Relaxed structures from a DFT study of P at the Σ5 (210)[001] symmetric tilt grain boundary in bcc Mo

They can include metastable forms and reference structures, such as a clean host or a free molecule. Learned potentials proposed many of the starting structures, and made any amorphous part.

A periodic cell (145 Mo and 1 P atoms), relaxed in r2SCAN with the first 21 atoms held:
146
Lattice="12.6031 0 0 0 7.0453 0 0 0 26.1918" pbc="T T T"
Mo 9.452 1.679 0
Mo 4.401 1.765 0.131
Mo 6.965 1.769 0.29
Mo 2.405 4.184 1.033
Mo 5.536 4.225 1.046
Mo 8.645 4.182 1.039
Mo 11.814 4.15 1.012
Mo 0.781 6.439 1.406
Mo 10.29 6.401 1.434
Mo 7.126 6.347 1.508
Mo 3.927 6.376 1.476
Mo 11.779 6.347 24.684
Mo 2.375 6.376 24.716
Mo 5.52 6.439 24.786
Mo 8.614 6.401 24.758
Mo 0.765 4.225 25.146
Mo 3.897 4.184 25.158
Mo 7.091 4.15 25.18
Mo 10.26 4.182 25.152
Mo 11.94 1.769 25.902
Mo 1.901 1.765 26.061
Mo 11.819 1.42 2.286
Mo 2.427 1.409 2.376
Mo 5.532 1.392 2.492
Mo 8.663 1.395 2.459
Mo 0.81 3.527 3.038
Mo 3.974 3.538 3.072
Mo 7.095 3.53 3.09
Mo 10.245 3.527 3.051
Mo 2.374 5.664 3.716
Mo 5.529 5.657 3.747
Mo 8.686 5.654 3.737
Mo 11.836 5.664 3.675
Mo 0.799 0.694 4.416
Mo 3.945 0.695 4.449
Mo 10.267 0.688 4.433
Mo 7.105 0.694 4.466
Mo 11.83 2.833 5.141
Mo 2.372 2.829 5.154
Mo 5.526 2.841 5.207
Mo 8.683 2.827 5.182
Mo 0.803 4.933 5.826
Mo 10.256 4.931 5.836
Mo 3.951 4.94 5.853
Mo 7.103 4.94 5.866
Mo 11.831 7.041 6.529
Mo 2.375 0.003 6.55
Mo 5.524 0 6.594
Mo 8.679 0 6.568
Mo 0.799 2.097 7.25
Mo 3.945 2.109 7.279
Mo 7.102 2.108 7.289
Mo 10.254 2.094 7.26
Mo 2.375 4.211 7.944
Mo 5.527 4.217 7.995
Mo 8.678 4.21 7.96
Mo 11.828 4.196 7.956
Mo 0.8 6.346 8.642
Mo 3.959 6.349 8.678
Mo 7.092 6.349 8.69
Mo 10.25 6.345 8.651
Mo 11.827 1.343 9.431
Mo 2.368 1.401 9.384
Mo 5.523 1.381 9.436
Mo 8.678 1.399 9.397
Mo 0.76 3.541 10.017
Mo 10.281 3.533 10.028
Mo 3.933 3.515 10.062
Mo 7.107 3.517 10.073
P 11.816 5.776 10.539
Mo 2.35 5.646 10.669
Mo 8.708 5.643 10.692
Mo 5.52 5.622 10.832
Mo 0.855 0.691 11.611
Mo 10.187 0.682 11.632
Mo 3.979 0.625 11.68
Mo 7.059 0.617 11.694
Mo 2.319 2.848 12.051
Mo 8.711 2.836 12.059
Mo 11.822 2.757 12.073
Mo 5.513 2.886 12.084
Mo 0.5 5.235 12.713
Mo 10.566 5.218 12.766
Mo 2.983 5.341 13.151
Mo 8.077 5.314 13.172
Mo 5.524 5.276 13.392
Mo 7.06 2.842 14.136
Mo 0.809 2.918 14.113
Mo 3.95 2.852 14.13
Mo 10.199 2.898 14.122
Mo 11.804 0.598 14.457
Mo 2.321 0.667 14.541
Mo 5.497 0.702 14.595
Mo 8.672 0.668 14.557
Mo 0.786 5.644 15.332
Mo 10.197 5.643 15.358
Mo 3.933 5.662 15.552
Mo 7.066 5.661 15.559
Mo 2.365 3.527 16.139
Mo 11.797 3.525 16.11
Mo 5.499 3.522 16.181
Mo 8.628 3.522 16.15
Mo 0.768 1.38 16.749
Mo 3.922 1.396 16.817
Mo 7.072 1.393 16.828
Mo 10.221 1.377 16.765
Mo 2.333 6.358 17.507
Mo 8.658 6.353 17.52
Mo 11.797 6.355 17.471
Mo 5.499 6.354 17.557
Mo 0.77 4.226 18.19
Mo 10.224 4.225 18.201
Mo 3.924 4.219 18.267
Mo 7.075 4.215 18.28
Mo 2.344 2.113 18.914
Mo 8.647 2.11 18.928
Mo 11.795 2.113 18.891
Mo 5.497 2.106 18.954
Mo 0.767 0.004 19.594
Mo 10.22 0.002 19.608
Mo 3.919 0.004 19.654
Mo 7.075 0.003 19.672
Mo 2.344 4.945 20.339
Mo 11.797 4.946 20.312
Mo 5.499 4.938 20.375
Mo 8.65 4.94 20.354
Mo 0.766 2.839 20.984
Mo 3.918 2.835 21.049
Mo 10.22 2.838 21.003
Mo 7.071 2.833 21.075
Mo 2.349 0.699 21.739
Mo 11.796 0.698 21.715
Mo 5.498 0.696 21.786
Mo 8.639 0.695 21.759
Mo 0.77 5.658 22.441
Mo 3.922 5.665 22.49
Mo 7.072 5.67 22.522
Mo 10.222 5.659 22.458
Mo 2.326 3.537 23.119
Mo 8.663 3.532 23.141
Mo 11.811 3.532 23.095
Mo 5.49 3.529 23.161
Mo 0.765 1.389 23.704
Mo 10.239 1.398 23.733
Mo 3.869 1.409 23.818
Mo 7.081 1.423 23.914

A periodic cell (145 Mo and 1 P atoms), relaxed in r2SCAN with the first 21 atoms held:
146
Lattice="12.6031 0 0 0 7.0453 0 0 0 26.1918" pbc="T T T"
Mo 9.452 1.679 0
Mo 4.401 1.765 0.131
Mo 6.965 1.769 0.29
Mo 2.405 4.184 1.033
Mo 5.536 4.225 1.046
Mo 8.645 4.182 1.039
Mo 11.814 4.15 1.012
Mo 0.781 6.439 1.406
Mo 10.29 6.401 1.434
Mo 7.126 6.347 1.508
Mo 3.927 6.376 1.476
Mo 11.779 6.347 24.684
Mo 2.375 6.376 24.716
Mo 5.52 6.439 24.786
Mo 8.614 6.401 24.758
Mo 0.765 4.225 25.146
Mo 3.897 4.184 25.158
Mo 7.091 4.15 25.18
Mo 10.26 4.182 25.152
Mo 11.94 1.769 25.902
Mo 1.901 1.765 26.061
Mo 11.824 1.42 2.278
Mo 2.421 1.407 2.37
Mo 8.667 1.392 2.445
Mo 5.528 1.386 2.476
Mo 0.811 3.53 3.042
Mo 10.246 3.527 3.043
Mo 3.969 3.534 3.068
Mo 7.094 3.524 3.079
Mo 2.37 5.665 3.71
Mo 5.523 5.654 3.728
Mo 8.688 5.654 3.711
Mo 11.839 5.67 3.675
Mo 0.799 0.695 4.423
Mo 3.938 0.695 4.444
Mo 7.105 0.691 4.447
Mo 10.271 0.691 4.425
Mo 11.835 2.829 5.13
Mo 2.365 2.831 5.153
Mo 5.517 2.835 5.17
Mo 8.687 2.831 5.151
Mo 0.798 4.933 5.841
Mo 3.936 4.937 5.843
Mo 7.103 4.944 5.836
Mo 10.266 4.93 5.825
Mo 5.506 0.002 6.541
Mo 8.698 0.001 6.53
Mo 11.838 7.04 6.542
Mo 2.357 7.04 6.564
Mo 7.1 2.114 7.235
Mo 10.268 2.107 7.248
Mo 0.796 2.109 7.272
Mo 3.928 2.111 7.263
Mo 5.509 4.211 7.92
Mo 8.688 4.209 7.907
Mo 2.364 4.205 7.977
Mo 11.831 4.203 7.96
Mo 7.097 6.35 8.602
Mo 10.274 6.345 8.641
Mo 0.793 6.343 8.686
Mo 3.921 6.349 8.658
Mo 8.68 1.398 9.347
Mo 2.365 1.367 9.419
Mo 5.512 1.398 9.355
Mo 11.823 1.367 9.405
Mo 7.094 3.562 9.98
Mo 0.788 3.514 10.073
Mo 3.977 3.518 10.068
Mo 10.209 3.513 10.051
Mo 5.53 5.683 10.613
Mo 8.666 5.676 10.591
Mo 2.422 5.624 10.801
Mo 11.756 5.626 10.778
P 7.101 0.752 11.26
Mo 0.791 0.588 11.688
Mo 3.95 0.655 11.671
Mo 10.225 0.66 11.659
Mo 5.617 2.785 12.041
Mo 8.57 2.796 12.041
Mo 2.399 2.85 12.069
Mo 11.774 2.841 12.063
Mo 7.124 5.598 12.716
Mo 9.63 5.228 13.033
Mo 4.622 5.214 13.066
Mo 12.133 5.25 13.295
Mo 2.117 5.252 13.329
Mo 0.79 2.82 14.131
Mo 3.926 2.832 14.135
Mo 10.251 2.837 14.131
Mo 7.087 3.084 14.152
Mo 2.372 0.683 14.584
Mo 5.506 0.66 14.613
Mo 8.668 0.655 14.604
Mo 11.798 0.681 14.573
Mo 7.081 5.684 15.341
Mo 3.909 5.667 15.507
Mo 10.27 5.665 15.488
Mo 0.784 5.665 15.579
Mo 2.346 3.52 16.164
Mo 11.823 3.52 16.158
Mo 5.495 3.552 16.163
Mo 8.67 3.553 16.157
Mo 0.781 1.406 16.818
Mo 3.942 1.401 16.824
Mo 7.081 1.407 16.759
Mo 10.223 1.399 16.81
Mo 2.363 6.362 17.546
Mo 5.517 6.366 17.544
Mo 8.646 6.367 17.535
Mo 11.803 6.363 17.54
Mo 7.081 4.239 18.235
Mo 10.228 4.233 18.244
Mo 0.782 4.221 18.273
Mo 3.937 4.23 18.259
Mo 2.362 2.115 18.942
Mo 5.51 2.125 18.94
Mo 8.646 2.126 18.93
Mo 11.8 2.115 18.933
Mo 0.78 0.009 19.64
Mo 7.077 0.018 19.643
Mo 10.21 0.012 19.637
Mo 3.946 0.012 19.657
Mo 11.799 4.949 20.347
Mo 2.362 4.948 20.36
Mo 5.509 4.947 20.373
Mo 8.647 4.948 20.362
Mo 0.775 2.841 21.02
Mo 10.217 2.843 21.022
Mo 3.932 2.841 21.05
Mo 7.074 2.843 21.06
Mo 11.797 0.699 21.738
Mo 2.361 0.7 21.755
Mo 5.506 0.705 21.779
Mo 8.636 0.703 21.762
Mo 0.777 5.658 22.463
Mo 3.934 5.671 22.494
Mo 7.072 5.679 22.513
Mo 10.217 5.662 22.47
Mo 2.333 3.537 23.13
Mo 8.663 3.536 23.142
Mo 11.813 3.53 23.11
Mo 5.496 3.535 23.157
Mo 0.769 1.389 23.714
Mo 10.238 1.401 23.739
Mo 3.877 1.411 23.821
Mo 7.084 1.425 23.914

A slab (146 Mo and 1 P atoms), relaxed in r2SCAN with the first 21 atoms held:
147
Lattice="12.6031 0 0 0 7.0453 0 0 0 38.36" pbc="T T F"
Mo 2.376 6.385 17.696
Mo 5.518 6.445 17.735
Mo 8.611 6.407 17.716
Mo 11.773 6.369 17.674
Mo 0.765 4.234 18.107
Mo 3.894 4.19 18.112
Mo 7.087 4.167 18.13
Mo 10.257 4.192 18.113
Mo 11.947 1.785 18.876
Mo 1.913 1.766 19.008
Mo 9.458 1.677 19.153
Mo 4.397 1.759 19.28
Mo 6.964 1.787 19.431
Mo 2.398 4.194 20.187
Mo 5.528 4.236 20.19
Mo 8.638 4.195 20.188
Mo 11.805 4.174 20.171
Mo 0.776 6.447 20.563
Mo 3.915 6.391 20.597
Mo 7.118 6.372 20.633
Mo 10.282 6.41 20.575
Mo 5.481 4.863 6.501
Mo 8.65 4.861 6.497
Mo 0.768 2.692 7.139
Mo 3.972 2.865 7.113
Mo 7.067 2.869 7.061
Mo 10.162 2.867 7.109
Mo 2.329 0.792 7.703
Mo 5.486 0.786 7.721
Mo 8.65 0.785 7.717
Mo 11.809 0.793 7.7
Mo 7.067 5.638 8.32
Mo 3.933 5.657 8.335
Mo 10.203 5.658 8.33
Mo 0.767 5.749 8.42
Mo 2.341 3.552 9.048
Mo 11.796 3.554 9.044
Mo 5.494 3.53 9.12
Mo 8.642 3.529 9.116
Mo 0.767 1.427 9.794
Mo 3.904 1.416 9.778
Mo 7.067 1.398 9.782
Mo 10.232 1.416 9.771
Mo 2.331 6.349 10.46
Mo 5.479 6.349 10.503
Mo 8.656 6.349 10.497
Mo 11.806 6.349 10.455
Mo 0.767 4.24 11.177
Mo 3.912 4.248 11.189
Mo 7.067 4.25 11.216
Mo 10.224 4.248 11.18
Mo 2.346 2.128 11.891
Mo 5.497 2.128 11.915
Mo 8.637 2.127 11.91
Mo 11.792 2.127 11.886
Mo 0.77 0.017 12.575
Mo 3.926 0.021 12.604
Mo 7.065 0.026 12.629
Mo 10.208 0.02 12.59
Mo 2.346 4.963 13.306
Mo 5.496 4.954 13.329
Mo 8.637 4.955 13.322
Mo 11.792 4.964 13.296
Mo 7.066 2.85 14.027
Mo 0.768 2.857 13.96
Mo 3.921 2.855 13.999
Mo 10.214 2.856 13.978
Mo 2.351 0.713 14.714
Mo 5.496 0.711 14.736
Mo 8.633 0.708 14.725
Mo 11.792 0.712 14.699
Mo 0.769 5.675 15.411
Mo 3.923 5.681 15.441
Mo 10.214 5.675 15.427
Mo 7.065 5.685 15.47
Mo 5.486 3.544 16.111
Mo 8.659 3.546 16.103
Mo 2.324 3.555 16.085
Mo 11.807 3.551 16.072
Mo 0.764 1.406 16.666
Mo 10.239 1.411 16.7
Mo 3.874 1.421 16.77
Mo 7.082 1.432 16.865
Mo 11.807 1.435 21.443
Mo 2.417 1.422 21.524
Mo 5.528 1.409 21.634
Mo 8.656 1.413 21.603
Mo 0.802 3.542 22.181
Mo 7.088 3.548 22.226
Mo 3.966 3.556 22.213
Mo 10.234 3.55 22.195
Mo 11.83 5.686 22.834
Mo 2.367 5.681 22.862
Mo 5.519 5.675 22.887
Mo 8.679 5.678 22.875
Mo 0.796 0.711 23.567
Mo 3.938 0.711 23.584
Mo 7.099 0.713 23.603
Mo 10.262 0.709 23.566
Mo 2.37 2.854 24.302
Mo 5.52 2.862 24.343
Mo 8.678 2.857 24.32
Mo 11.829 2.854 24.279
Mo 0.797 4.947 24.963
Mo 3.939 4.961 24.996
Mo 7.098 4.961 24.991
Mo 10.258 4.957 24.979
Mo 2.364 0.028 25.702
Mo 5.517 0.021 25.719
Mo 8.682 0.023 25.711
Mo 11.834 0.026 25.675
Mo 0.795 2.14 26.393
Mo 3.94 2.127 26.407
Mo 7.098 2.134 26.412
Mo 10.256 2.124 26.388
Mo 2.373 4.252 27.115
Mo 5.524 4.256 27.129
Mo 8.671 4.251 27.114
Mo 11.828 4.255 27.094
Mo 7.104 6.342 27.816
Mo 10.237 6.347 27.815
Mo 0.786 6.359 27.775
Mo 3.965 6.358 27.834
Mo 2.376 1.407 28.546
Mo 5.549 1.424 28.517
Mo 8.666 1.424 28.529
Mo 11.806 1.413 28.508
Mo 0.789 3.522 29.212
Mo 3.962 3.504 29.23
Mo 10.245 3.521 29.184
Mo 7.106 3.564 29.247
Mo 2.377 5.632 29.938
Mo 5.543 5.688 29.947
Mo 8.671 5.687 29.951
Mo 11.807 5.652 29.956
Mo 0.75 0.742 30.618
Mo 7.103 0.766 30.555
Mo 10.234 0.812 30.585
Mo 3.993 0.782 30.658
Mo 5.502 2.851 31.207
Mo 8.736 2.867 31.196
Mo 2.343 2.882 31.34
Mo 11.831 2.882 31.264
Mo 3.874 4.925 31.82
Mo 10.294 4.871 31.802
Mo 0.832 4.909 31.859
P 2.356 6.921 32.27

A slab (145 Mo and 1 P atoms), relaxed in r2SCAN with the first 21 atoms held:
146
Lattice="12.6031 0 0 0 7.0453 0 0 0 38.36" pbc="T T F"
Mo 2.376 6.385 17.696
Mo 5.518 6.445 17.735
Mo 8.611 6.407 17.716
Mo 11.773 6.369 17.674
Mo 0.765 4.234 18.107
Mo 3.894 4.19 18.112
Mo 7.087 4.167 18.13
Mo 10.257 4.192 18.113
Mo 11.947 1.785 18.876
Mo 1.913 1.766 19.008
Mo 9.458 1.677 19.153
Mo 4.397 1.759 19.28
Mo 6.964 1.787 19.431
Mo 2.398 4.194 20.187
Mo 5.528 4.236 20.19
Mo 8.638 4.195 20.188
Mo 11.805 4.174 20.171
Mo 0.776 6.447 20.563
Mo 3.915 6.391 20.597
Mo 7.118 6.372 20.633
Mo 10.282 6.41 20.575
Mo 8.669 4.863 6.504
P 5.468 4.774 6.694
Mo 0.752 2.697 7.15
Mo 7.095 2.833 7.109
Mo 10.164 2.891 7.108
Mo 3.976 2.792 7.15
Mo 5.48 0.739 7.685
Mo 2.317 0.775 7.709
Mo 8.66 0.796 7.713
Mo 11.807 0.773 7.717
Mo 10.209 5.639 8.305
Mo 0.74 5.735 8.428
Mo 3.891 5.686 8.367
Mo 7.115 5.658 8.367
Mo 2.329 3.539 9.043
Mo 11.797 3.552 9.045
Mo 5.488 3.538 9.08
Mo 8.643 3.531 9.121
Mo 0.773 1.415 9.801
Mo 3.906 1.404 9.781
Mo 7.058 1.4 9.777
Mo 10.228 1.409 9.774
Mo 2.322 6.349 10.47
Mo 5.475 6.347 10.495
Mo 11.802 6.347 10.469
Mo 8.65 6.351 10.496
Mo 0.765 4.234 11.181
Mo 3.906 4.243 11.184
Mo 7.064 4.249 11.217
Mo 10.223 4.247 11.188
Mo 2.345 2.126 11.894
Mo 5.492 2.135 11.892
Mo 8.633 2.128 11.908
Mo 11.788 2.13 11.89
Mo 0.768 0.014 12.586
Mo 3.922 0.015 12.6
Mo 7.061 0.026 12.631
Mo 10.207 0.02 12.6
Mo 2.345 4.964 13.304
Mo 5.493 4.952 13.324
Mo 8.633 4.957 13.317
Mo 11.789 4.962 13.301
Mo 7.063 2.849 14.028
Mo 0.765 2.854 13.964
Mo 3.92 2.851 13.999
Mo 10.211 2.856 13.982
Mo 2.349 0.713 14.716
Mo 5.493 0.712 14.733
Mo 8.629 0.708 14.723
Mo 11.789 0.712 14.698
Mo 0.768 5.673 15.416
Mo 3.923 5.68 15.44
Mo 10.213 5.674 15.434
Mo 7.063 5.687 15.473
Mo 5.484 3.545 16.109
Mo 8.656 3.549 16.097
Mo 11.806 3.548 16.07
Mo 2.324 3.554 16.083
Mo 0.763 1.405 16.67
Mo 10.235 1.41 16.702
Mo 3.874 1.42 16.771
Mo 7.081 1.434 16.869
Mo 11.808 1.436 21.444
Mo 2.418 1.423 21.524
Mo 5.528 1.41 21.633
Mo 8.655 1.415 21.605
Mo 0.803 3.543 22.181
Mo 3.968 3.558 22.212
Mo 7.088 3.55 22.226
Mo 10.234 3.552 22.196
Mo 11.829 5.688 22.835
Mo 2.368 5.683 22.858
Mo 5.521 5.678 22.887
Mo 8.68 5.679 22.876
Mo 0.795 0.712 23.563
Mo 3.939 0.713 23.581
Mo 7.102 0.715 23.603
Mo 10.263 0.711 23.568
Mo 2.37 2.857 24.296
Mo 5.522 2.865 24.341
Mo 8.68 2.861 24.326
Mo 11.828 2.856 24.279
Mo 0.795 4.949 24.959
Mo 3.942 4.966 24.992
Mo 7.101 4.963 24.992
Mo 10.257 4.96 24.981
Mo 2.364 0.031 25.694
Mo 5.521 0.028 25.721
Mo 8.683 0.026 25.714
Mo 11.832 0.031 25.68
Mo 0.797 2.136 26.387
Mo 3.942 2.126 26.401
Mo 7.101 2.134 26.417
Mo 10.257 2.124 26.394
Mo 2.371 4.256 27.099
Mo 5.529 4.256 27.124
Mo 8.672 4.255 27.118
Mo 11.826 4.255 27.092
Mo 0.796 6.349 27.771
Mo 7.101 6.348 27.823
Mo 3.958 6.354 27.829
Mo 10.242 6.352 27.821
Mo 2.376 1.41 28.536
Mo 5.535 1.427 28.535
Mo 8.666 1.427 28.529
Mo 11.823 1.409 28.531
Mo 0.798 3.535 29.182
Mo 3.951 3.529 29.197
Mo 10.248 3.529 29.192
Mo 7.1 3.571 29.245
Mo 2.379 5.658 29.971
Mo 5.527 5.701 29.957
Mo 8.673 5.7 29.953
Mo 11.82 5.657 29.967
Mo 0.798 0.773 30.571
Mo 3.968 0.807 30.609
Mo 7.1 0.769 30.574
Mo 10.231 0.806 30.604
Mo 5.474 2.876 31.192
Mo 8.726 2.875 31.189
Mo 2.351 2.887 31.272
Mo 11.847 2.884 31.269
Mo 3.91 4.895 31.8
Mo 10.29 4.896 31.796
Mo 0.795 4.779 31.854

A slab (146 Mo and 1 P atoms), relaxed in r2SCAN with the first 21 atoms held:
147
Lattice="12.6031 0 0 0 7.0453 0 0 0 38.36" pbc="T T F"
Mo 2.376 6.385 17.696
Mo 5.518 6.445 17.735
Mo 8.611 6.407 17.716
Mo 11.773 6.369 17.674
Mo 0.765 4.234 18.107
Mo 3.894 4.19 18.112
Mo 7.087 4.167 18.13
Mo 10.257 4.192 18.113
Mo 11.947 1.785 18.876
Mo 1.913 1.766 19.008
Mo 9.458 1.677 19.153
Mo 4.397 1.759 19.28
Mo 6.964 1.787 19.431
Mo 2.398 4.194 20.187
Mo 5.528 4.236 20.19
Mo 8.638 4.195 20.188
Mo 11.805 4.174 20.171
Mo 0.776 6.447 20.563
Mo 3.915 6.391 20.597
Mo 7.118 6.372 20.633
Mo 10.282 6.41 20.575
Mo 5.516 4.834 6.471
Mo 8.597 4.87 6.485
P 2.368 4.769 6.688
Mo 7.054 2.874 7.042
Mo 0.827 2.818 7.137
Mo 3.975 2.833 7.103
Mo 10.153 2.854 7.104
Mo 11.779 0.746 7.716
Mo 2.325 0.755 7.673
Mo 5.509 0.763 7.725
Mo 8.657 0.79 7.696
Mo 7.08 5.64 8.324
Mo 0.741 5.719 8.339
Mo 10.213 5.674 8.344
Mo 3.964 5.689 8.381
Mo 11.788 3.552 9.043
Mo 2.344 3.535 9.067
Mo 5.502 3.521 9.124
Mo 8.644 3.519 9.104
Mo 0.762 1.409 9.763
Mo 3.91 1.412 9.771
Mo 7.071 1.399 9.78
Mo 10.236 1.412 9.768
Mo 5.495 6.348 10.528
Mo 8.652 6.342 10.487
Mo 11.788 6.348 10.475
Mo 2.329 6.35 10.472
Mo 7.07 4.249 11.217
Mo 10.223 4.247 11.181
Mo 0.761 4.25 11.163
Mo 3.921 4.253 11.2
Mo 2.345 2.129 11.881
Mo 5.495 2.13 11.914
Mo 8.639 2.125 11.908
Mo 11.795 2.129 11.882
Mo 0.77 0.019 12.571
Mo 3.926 0.026 12.608
Mo 7.067 0.028 12.633
Mo 10.212 0.021 12.59
Mo 5.495 4.948 13.336
Mo 2.346 4.961 13.305
Mo 8.638 4.953 13.323
Mo 11.792 4.96 13.301
Mo 0.769 2.858 13.956
Mo 3.919 2.853 14.001
Mo 7.067 2.852 14.027
Mo 10.215 2.854 13.977
Mo 2.349 0.712 14.713
Mo 5.495 0.71 14.737
Mo 8.632 0.707 14.727
Mo 11.792 0.712 14.697
Mo 0.77 5.675 15.41
Mo 3.923 5.681 15.441
Mo 10.216 5.675 15.425
Mo 7.066 5.684 15.472
Mo 5.486 3.543 16.114
Mo 8.659 3.545 16.104
Mo 11.809 3.548 16.071
Mo 2.323 3.554 16.085
Mo 0.764 1.406 16.667
Mo 10.24 1.411 16.699
Mo 3.873 1.42 16.771
Mo 7.082 1.431 16.863
Mo 11.807 1.435 21.444
Mo 2.417 1.423 21.524
Mo 5.529 1.41 21.633
Mo 8.655 1.414 21.605
Mo 0.802 3.542 22.18
Mo 7.088 3.55 22.226
Mo 3.967 3.557 22.212
Mo 10.234 3.552 22.195
Mo 11.829 5.687 22.835
Mo 2.368 5.682 22.859
Mo 5.521 5.677 22.887
Mo 8.68 5.678 22.877
Mo 0.795 0.711 23.564
Mo 3.939 0.712 23.582
Mo 7.102 0.714 23.603
Mo 10.263 0.71 23.569
Mo 2.37 2.856 24.297
Mo 5.522 2.863 24.341
Mo 8.68 2.859 24.326
Mo 11.828 2.854 24.279
Mo 0.795 4.948 24.959
Mo 3.942 4.964 24.992
Mo 7.101 4.962 24.993
Mo 10.257 4.959 24.981
Mo 2.364 0.029 25.695
Mo 5.521 0.026 25.722
Mo 8.683 0.025 25.714
Mo 11.832 0.029 25.681
Mo 0.797 2.135 26.387
Mo 3.942 2.124 26.401
Mo 7.101 2.132 26.417
Mo 10.257 2.123 26.395
Mo 2.371 4.255 27.099
Mo 5.529 4.255 27.125
Mo 8.672 4.253 27.118
Mo 11.826 4.253 27.092
Mo 0.796 6.348 27.771
Mo 7.101 6.346 27.824
Mo 3.958 6.352 27.829
Mo 10.241 6.35 27.821
Mo 2.376 1.409 28.536
Mo 5.536 1.426 28.535
Mo 8.666 1.425 28.53
Mo 11.822 1.408 28.531
Mo 0.798 3.533 29.182
Mo 3.951 3.527 29.197
Mo 10.248 3.527 29.192
Mo 7.1 3.57 29.246
Mo 2.379 5.656 29.971
Mo 5.527 5.7 29.957
Mo 8.673 5.699 29.953
Mo 11.82 5.655 29.967
Mo 0.798 0.771 30.572
Mo 3.968 0.805 30.609
Mo 7.1 0.767 30.574
Mo 10.231 0.804 30.604
Mo 5.474 2.874 31.192
Mo 8.727 2.873 31.189
Mo 2.351 2.885 31.272
Mo 11.847 2.882 31.269
Mo 3.909 4.893 31.801
Mo 10.29 4.894 31.797
Mo 0.795 4.776 31.854
